Relaxed structures: Au5Sn with Pd on 8 of 20 Au sites

The cell and atoms relaxed within their starting symmetry. The learned potential PET-MAD chose the sites of any additives.

The crystal (Au12Pd8Sn4), relaxed in r2SCAN:
24
Lattice="7.4405 0.0301 -0.1525 0.748 7.4004 -0.1336 3.2195 2.9403 7.383" pbc="T T T"
Sn 4.622 7.409 -0.164
Sn 7.776 3.77 -0.103
Pd 2.54 2.302 1.066
Au 5.155 3.575 1.078
Pd 6.745 6.044 1.087
Au 1.849 7.285 1.068
Pd 4.801 0.983 2.348
Au 7.409 2.247 2.326
Au 4.052 5.936 2.342
Pd 1.541 4.649 2.452
Sn 7.747 7.132 3.443
Sn 3.608 3.133 3.516
Au 6.289 4.573 3.526
Pd 2.887 8.221 3.552
Au 5.131 6.972 4.736
Au 8.48 3.195 4.765
Au 9.924 5.761 4.751
Pd 5.849 2.017 4.865
Au 4.679 4.304 5.996
Au 7.319 5.546 6.019
Pd 8.784 8.059 5.969
Au 3.934 9.224 6.057
Pd 9.576 4.236 7.228
Au 6.201 7.878 7.239
